Relaxed surfaces of MgNiO3 (R-3)

Miller indices refer to the conventional cell with roughly a = 4.9 Å, c = 13.4 Å. A slab's termination, or an adsorbate's site, needn't be the most stable one. Unless it was free, the lattice is the bulk crystal's, which may come from another functional.

A (0001) slab (6 Mg, 6 Ni and 18 O atoms), relaxed in r2SCAN+rVV10:
30
Lattice="4.8693 0 0 -2.4346 4.2169 0 0 0 27.0416" pbc="T T F"
O 1.907 0.028 7.908
O 3.891 1.638 7.908
O 1.506 2.551 7.908
Mg 0 0 8.172
Ni 0 2.811 8.898
Ni 2.435 1.406 8.997
O 0.774 1.474 9.963
O -1.545 2.81 9.963
O 0.771 4.15 9.963
Mg 0 0 11.022
Mg 0 2.811 11.542
O 1.485 0.098 12.485
O 4.042 1.237 12.485
O 1.777 2.882 12.485
Ni 2.435 1.406 13.425
Ni 0 0 13.616
O 3.262 0.168 14.556
O 0.949 1.308 14.556
O 3.092 2.741 14.556
Mg 0 2.811 15.499
Mg 2.435 1.406 16.019
O -0.771 1.473 17.079
O 1.545 2.813 17.079
O -0.774 4.148 17.079
Ni 0 0 18.045
Ni 0 2.811 18.144
Mg 2.435 1.406 18.87
O 0.527 1.377 19.134
O -1.506 3.072 19.134
O 0.978 3.985 19.134

A (10-17) slab (12 Mg, 12 Ni and 36 O atoms), relaxed in r2SCAN+rVV10 with the first 24 atoms held:
60
Lattice="4.8693 0 0 -2.4346 10.8124 0 0 0 24.7315" pbc="T T F"
O -0.83 3.804 10.476
Mg 0 2.009 10.579
Mg 2.435 0.429 10.656
O 0.83 9.445 10.759
O 1.472 4.815 10.937
Ni 0 7.867 11.281
O 0.641 0.151 11.451
O -0.641 6.124 11.533
Ni 2.435 9.22 11.702
O 3.398 1.46 12.047
O 1.604 7.642 12.224
Mg 2.435 5.846 12.327
Mg 0 4.266 12.405
O 0.83 2.471 12.507
O -0.963 8.652 12.685
Ni 0 0.892 13.029
O 3.076 3.989 13.199
O 1.793 9.961 13.281
Ni 2.435 2.245 13.45
O 0.963 5.297 13.795
O 1.604 0.667 13.973
Mg 0 9.684 14.075
Mg 2.435 8.104 14.153
O 3.265 6.308 14.255
O 0.931 1.61 7.128
O -1.842 8.424 7.61
Mg 0.044 3.158 7.84
O 2.986 3.277 7.846
Ni 0.154 0.168 7.871
O 1.921 9.284 8.096
Ni 2.463 1.566 8.178
O 0.946 4.693 8.559
O -0.598 10.738 8.666
Mg -0.08 8.892 8.765
O 4.007 1.165 9.021
O 3.342 5.581 8.991
Mg 2.419 7.24 9.07
Ni 2.43 4.071 9.465
O 0.579 7.133 9.639
O 1.735 2.347 9.754
Ni -0.007 5.376 9.971
O -1.482 8.421 10.325
O 3.917 1.691 14.406
Ni 2.442 4.737 14.76
O 0.7 7.765 14.978
O 1.856 2.979 15.092
Ni 0.005 6.041 15.267
Mg 0.016 2.872 15.661
O -0.908 4.531 15.74
O -1.573 8.947 15.711
Mg 2.514 1.22 15.966
O 0.598 10.187 16.065
O 1.489 5.419 16.172
O 0.514 0.829 16.636
Ni -0.029 8.546 16.553
O -0.551 6.835 16.886
Mg 2.39 6.954 16.891
Ni 2.281 9.944 16.86
O 4.277 1.689 17.122
O 1.504 8.503 17.604

A (11-26) slab (14 Mg, 14 Ni and 42 O atoms), relaxed in r2SCAN+rVV10:
70
Lattice="7.1906 0 0 -3.2973 7.7626 0 0 0 25.1116" pbc="T T F"
O 1.825 5.178 7.143
O 0.886 6.293 7.292
Mg 4.68 0.538 7.472
O 2.897 1.357 7.462
Ni 1.289 0.685 7.644
O 6.694 0.128 7.772
O 4.856 4.835 7.773
Ni -0.748 5.661 7.793
O 5.597 2.313 8.05
Mg 3.369 5.995 8.145
O -1.378 7.109 8.637
Mg 1.557 3.804 8.725
O 0.921 1.892 8.938
O -0.283 4.404 9.015
Ni 5.208 3.701 9.177
Ni 6.381 1.248 9.307
O 4.739 0.396 9.528
Mg 2.992 1.38 9.544
O 3.431 3.281 9.508
O 2.337 5.53 9.74
O 5.941 2.6 10.478
O 4.886 4.959 10.537
O 3.593 7.737 10.637
Mg -1.808 6.868 10.653
Ni 1.926 6.942 10.866
Ni 3.129 4.407 10.971
Mg -0.271 4.425 11.136
O 1.5 3.562 11.153
O 0.174 6.382 11.222
O 2.349 0.919 11.345
O 2.72 5.823 12.125
O 4.893 0.35 12.256
Mg 5.351 2.27 12.326
O 3.594 3.171 12.305
Ni 1.942 2.358 12.489
Ni -0.154 7.565 12.623
O -1.806 6.752 12.807
Mg 3.628 7.652 12.785
O 0.192 1.81 12.855
O -0.932 4.1 12.986
O 2.737 1.241 13.766
O 1.614 3.54 13.889
Mg 2.059 5.497 13.976
O 0.288 6.361 13.959
Ni -1.341 5.516 14.141
Ni -0.138 2.981 14.246
O 5.386 2.185 14.475
Mg 3.596 3.055 14.459
O 4.093 4.964 14.574
O 3.038 7.322 14.633
O -0.549 4.393 15.372
Mg 2.093 0.781 15.568
O 0.346 1.764 15.583
O -1.643 6.641 15.604
Ni 5.895 0.913 15.805
Ni 3.77 6.221 15.935
O 2.071 5.519 16.097
O 4.164 0.268 16.173
Mg 0.231 6.118 16.387
O 3.166 2.813 16.475
Mg -1.581 3.928 16.967
O 3.381 7.61 17.061
O 5.582 2.033 17.34
Ni 2.536 4.261 17.318
O 4.123 5.088 17.338
Ni 3.796 1.476 17.468
O 2.189 0.803 17.65
Mg 0.406 1.623 17.639
O 0.902 3.63 17.82
O -0.037 4.744 17.968

A (0001) slab (10 Mg, 10 Ni and 30 O atoms), relaxed in r2SCAN+rVV10 with the first 20 atoms held:
50
Lattice="4.8693 0 0 -2.4346 4.2169 0 0 0 36.0064" pbc="T T F"
Ni 0 0 13.61
O 3.265 0.186 14.561
O 0.963 1.296 14.561
O 3.076 2.735 14.561
Mg 0 2.811 15.399
Mg 2.435 1.406 16.125
O -0.641 1.482 16.963
O 1.472 2.92 16.963
O -0.83 4.031 16.963
Ni 0 0 17.914
Ni 0 2.811 18.092
O 0.641 1.329 19.044
O -1.604 2.997 19.044
O 0.963 4.108 19.044
Mg 2.435 1.406 19.882
Mg 0 0 20.607
O 1.793 0.077 21.445
O 3.906 1.515 21.445
O 1.604 2.625 21.445
Ni 0 2.811 22.397
O 1.907 0.028 7.902
O 3.891 1.637 7.902
O 1.506 2.551 7.902
Mg 0 0 8.174
Ni 0 2.811 8.891
Ni 2.435 1.406 8.991
O 0.773 1.473 9.957
O -1.545 2.811 9.957
O 0.773 4.15 9.957
Mg 0 0 11.02
Mg 0 2.811 11.532
O 1.489 0.092 12.485
O 4.045 1.243 12.485
O 1.77 2.882 12.485
Ni 2.435 1.406 13.432
Ni 2.435 1.406 22.574
O 0.824 1.568 23.521
O -1.489 2.72 23.521
O 0.665 4.146 23.521
Mg 0 0 24.475
Mg 0 2.811 24.986
O 1.545 0 26.05
O -0.773 1.338 26.05
O 1.662 2.879 26.05
Ni 2.435 1.406 27.016
Ni 0 0 27.115
Mg 0 2.811 27.833
O 3.364 0.26 28.104
O 0.978 1.174 28.104
O 2.962 2.783 28.104
